Relaxed structures: F-43m ScPdSb(110) on I-42m Cu2HgGeS4(110)

3 cells of ScPdSb(110) on 2 of Cu2HgGeS4(110), with [1-1-2] along [1-10]; the film is strained by +0.2% and −4.8% in the plane and +1.8% along its normal. The learned potential PET-MAD placed the film on the substrate, for up to three pairs of terminations. DFT then relaxed up to 6 Å on each side of the interface, with the rest of the substrate held and the rest of the film rigid, and the same atoms of each slab alone.

The interface (24 Cu, 12 Ge, 12 Hg, 30 Pd, 48 S, 30 Sb and 30 Sc atoms), relaxed in r2SCAN+rVV10:
186
Lattice="4.6348 6.2309 0 -8.3767 6.2309 0 0 0 60.48" pbc="T T F"
S -0.852 0.709 7.55
S -2.723 6.94 7.55
Cu -4.664 6.711 8.337
Cu 1.842 6.712 8.337
S -1.59 4.013 9.43
Ge -1.927 6.239 9.43
Ge 4.579 6.239 9.43
S -3.461 10.244 9.43
S -6.252 6.873 9.726
S 0.254 6.873 9.726
Hg -3.766 3.097 9.948
Hg -5.637 9.328 9.948
S -1.092 0.829 11.296
S -2.963 7.06 11.296
Cu -1.001 3.138 11.459
Cu -2.872 9.368 11.459
Cu -5.051 6.194 11.579
Cu 1.454 6.194 11.579
S 1.155 3.945 11.723
S -0.716 10.176 11.723
Hg 0 0 13.463
Ge -4.188 3.115 13.463
Ge 2.317 3.115 13.463
S -2.01 3.673 13.463
Hg -1.871 6.231 13.463
S -5.967 7.1 13.463
S 0.539 7.1 13.463
S -3.881 9.904 13.463
S -5.324 3.96 15.211
S 1.182 3.96 15.211
Cu -0.936 3.115 15.405
Cu -5.124 6.231 15.405
Cu 1.382 6.231 15.405
Cu -2.806 9.346 15.405
S -1.135 0.844 15.599
S -3.006 7.075 15.599
Ge 0 0 17.346
Hg -4.188 3.115 17.346
Hg 2.317 3.115 17.346
S -1.779 3.984 17.346
Ge -1.871 6.231 17.346
S -6.199 6.789 17.346
S 0.307 6.789 17.346
S -3.65 10.215 17.346
S -1.135 0.844 19.093
S -3.006 7.075 19.093
Cu -0.936 3.115 19.287
Cu -5.124 6.231 19.287
Cu 1.382 6.231 19.287
Cu -2.806 9.346 19.287
S -5.323 3.96 19.481
S 1.182 3.96 19.481
Hg 0 0 21.229
Ge -4.188 3.115 21.229
Ge 2.317 3.115 21.229
S -2.01 3.673 21.229
Hg -1.871 6.231 21.229
S -5.967 7.1 21.229
S 0.539 7.1 21.229
S -3.881 9.904 21.229
S -5.323 3.96 22.976
S 1.182 3.96 22.976
Cu -0.936 3.115 23.17
Cu -5.124 6.231 23.17
Cu 1.382 6.231 23.17
Cu -2.806 9.346 23.17
S -1.135 0.844 23.364
S -3.006 7.075 23.364
Ge 0 0 25.112
Hg -4.188 3.115 25.112
Hg 2.317 3.115 25.112
S -1.779 3.984 25.112
Ge -1.871 6.231 25.112
S -6.199 6.789 25.112
S 0.307 6.789 25.112
S -3.65 10.215 25.112
Cu -4.857 5.962 26.669
S -2.991 7.107 26.914
S -0.933 0.8 27
Cu -0.844 3.072 27.013
Cu 1.57 6.305 27.002
S 1.187 4.095 27.1
Cu -2.974 9.397 27.078
S -0.792 10.168 27.264
Ge -6.223 9.03 28.743
Ge -4.097 3.051 28.816
S -2.051 3.891 28.812
S 0.614 7.076 28.907
S -4.016 9.924 28.981
Hg -2.283 6.567 29.384
Hg 4.017 6.097 30.019
S 1.004 4.4 30.593
Cu -2.892 8.814 30.634
S -0.614 9.351 30.798
Cu -1.149 3.838 30.928
S -6.395 6.853 30.902
Sc 0.331 6.942 31.482
Sc 1.517 2.678 32.272
Pd 2.472 5.455 32.302
Sb -2.431 5.94 32.289
Sb -1.353 1.731 32.408
Pd -3.35 3.422 32.423
Sc -5.611 5.076 32.364
Pd -4.481 7.584 32.495
Sb -3.805 10.132 32.622
Pd -0.985 6.525 34.545
Sc -1.876 3.952 34.603
Sb 1.118 4.928 34.587
Sc 3.978 6.018 34.632
Sb -0.104 9.078 34.635
Pd 0.218 2.338 34.654
Sb -5.984 7.023 34.715
Sc -3.08 8.108 34.66
Pd -2.229 10.701 34.753
Sb -1.181 1.827 36.929
Sc 1.689 2.917 36.894
Pd -3.302 3.425 36.913
Sc -5.406 4.995 36.938
Pd 2.541 5.488 36.896
Sb -2.393 5.992 36.885
Sc 0.443 7.077 36.861
Pd -4.542 7.581 36.941
Sb -3.677 10.15 36.955
Pd 0.256 2.384 39.187
Sc -1.856 3.954 39.187
Sb 1.153 4.957 39.185
Sc 4.026 6.031 39.187
Pd -0.991 6.537 39.187
Sb -5.976 7.034 39.185
Sc -3.104 8.108 39.187
Sb -0.094 9.111 39.185
Pd -2.238 10.691 39.187
Sb -1.164 1.841 41.463
Sc 1.708 2.916 41.466
Pd -3.308 3.422 41.466
Sc -5.421 4.993 41.466
Pd 2.574 5.499 41.466
Sb -2.412 5.995 41.463
Sc 0.461 7.07 41.466
Pd -4.556 7.576 41.466
Sb -3.659 10.149 41.463
Pd 0.256 2.384 43.744
Sc -1.856 3.954 43.745
Sb 1.153 4.957 43.742
Sc 4.026 6.031 43.745
Pd -0.991 6.537 43.744
Sb -5.976 7.034 43.742
Sc -3.104 8.108 43.745
Sb -0.094 9.111 43.742
Pd -2.238 10.691 43.744
Sb -1.164 1.841 46.02
Sc 1.708 2.916 46.023
Pd -3.308 3.422 46.023
Sc -5.421 4.993 46.023
Pd 2.574 5.499 46.023
Sb -2.412 5.995 46.02
Sc 0.461 7.07 46.023
Pd -4.556 7.576 46.023
Sb -3.659 10.149 46.02
Pd 0.256 2.384 48.301
Sc -1.856 3.954 48.302
Sb 1.153 4.957 48.299
Sc 4.026 6.031 48.302
Pd -0.991 6.537 48.301
Sb -5.976 7.034 48.299
Sc -3.104 8.108 48.302
Sb -0.094 9.111 48.299
Pd -2.238 10.691 48.301
Pd -3.31 3.43 50.546
Pd 2.572 5.506 50.546
Pd -4.558 7.583 50.546
Sb -1.172 1.834 50.574
Sc 1.713 2.934 50.601
Sc -5.416 5.011 50.601
Sb -2.419 5.988 50.574
Sc 0.466 7.088 50.601
Sb -3.666 10.142 50.574
Pd 0.349 2.372 52.74
Sc -1.8 3.936 52.744
Sc 4.082 6.013 52.744
Pd -0.898 6.526 52.74
Sc -3.047 8.09 52.744
Pd -2.146 10.68 52.74
Sb 1.28 4.938 53.021
Sb -5.849 7.015 53.021
Sb 0.033 9.092 53.021

The strained slab of F-43m ScPdSb(110) alone (30 Pd, 30 Sb and 30 Sc atoms), relaxed in r2SCAN+rVV10:
90
Lattice="4.6348 6.2309 0 -8.3767 6.2309 0 0 0 34.56" pbc="T T F"
Sb -1.103 2.052 6.868
Sb -2.35 6.206 6.868
Sb -3.598 10.36 6.868
Sc 1.702 3.12 7.136
Sc -5.428 5.197 7.136
Sc 0.455 7.274 7.137
Pd -3.305 3.617 7.179
Pd 2.577 5.694 7.179
Pd -4.553 7.771 7.179
Pd 0.195 2.624 9.335
Sc -1.94 4.201 9.279
Sb 1.057 5.176 9.309
Sc 3.941 6.278 9.279
Pd -1.053 6.778 9.336
Sb -6.073 7.253 9.309
Sc -3.188 8.355 9.279
Sb -0.191 9.33 9.31
Pd -2.3 10.932 9.335
Sb -1.254 2.073 11.58
Sc 1.62 3.153 11.588
Pd -3.401 3.655 11.581
Sc -5.51 5.23 11.588
Pd 2.481 5.732 11.581
Sb -2.501 6.227 11.58
Sc 0.373 7.307 11.588
Pd -4.649 7.809 11.58
Sb -3.749 10.381 11.58
Pd 0.161 2.62 13.854
Sc -1.951 4.191 13.855
Sb 1.058 5.193 13.852
Sc 3.931 6.268 13.855
Pd -1.086 6.774 13.854
Sb -6.071 7.27 13.852
Sc -3.199 8.345 13.855
Sb -0.189 9.347 13.852
Pd -2.333 10.928 13.854
Sb -1.259 2.078 16.131
Sc 1.613 3.152 16.133
Pd -3.403 3.659 16.133
Sc -5.516 5.229 16.133
Pd 2.479 5.736 16.133
Sb -2.507 6.232 16.131
Sc 0.366 7.306 16.133
Pd -4.651 7.812 16.133
Sb -3.754 10.386 16.131
Pd 0.161 2.62 18.412
Sc -1.951 4.191 18.412
Sb 1.058 5.193 18.409
Sc 3.931 6.268 18.412
Pd -1.086 6.774 18.412
Sb -6.071 7.27 18.409
Sc -3.199 8.345 18.412
Sb -0.189 9.347 18.409
Pd -2.333 10.928 18.412
Sb -1.259 2.078 20.688
Sc 1.613 3.152 20.69
Pd -3.403 3.659 20.69
Sc -5.516 5.229 20.69
Pd 2.479 5.736 20.69
Sb -2.507 6.232 20.688
Sc 0.366 7.306 20.69
Pd -4.651 7.812 20.69
Sb -3.754 10.386 20.688
Pd 0.161 2.62 22.969
Sc -1.951 4.191 22.969
Sb 1.058 5.193 22.966
Sc 3.931 6.268 22.969
Pd -1.086 6.774 22.969
Sb -6.071 7.27 22.966
Sc -3.199 8.345 22.969
Sb -0.189 9.347 22.966
Pd -2.333 10.928 22.969
Sb -1.267 2.071 25.242
Pd -3.405 3.666 25.213
Pd 2.477 5.743 25.213
Sb -2.514 6.225 25.242
Pd -4.653 7.82 25.213
Sb -3.761 10.379 25.242
Sc 1.618 3.17 25.268
Sc -5.511 5.247 25.268
Sc 0.371 7.324 25.268
Pd 0.254 2.609 27.408
Sc -1.895 4.172 27.411
Sc 3.987 6.25 27.411
Pd -0.993 6.763 27.408
Sc -3.142 8.326 27.411
Pd -2.241 10.917 27.408
Sb 1.185 5.175 27.688
Sb -5.944 7.252 27.688
Sb -0.062 9.329 27.688
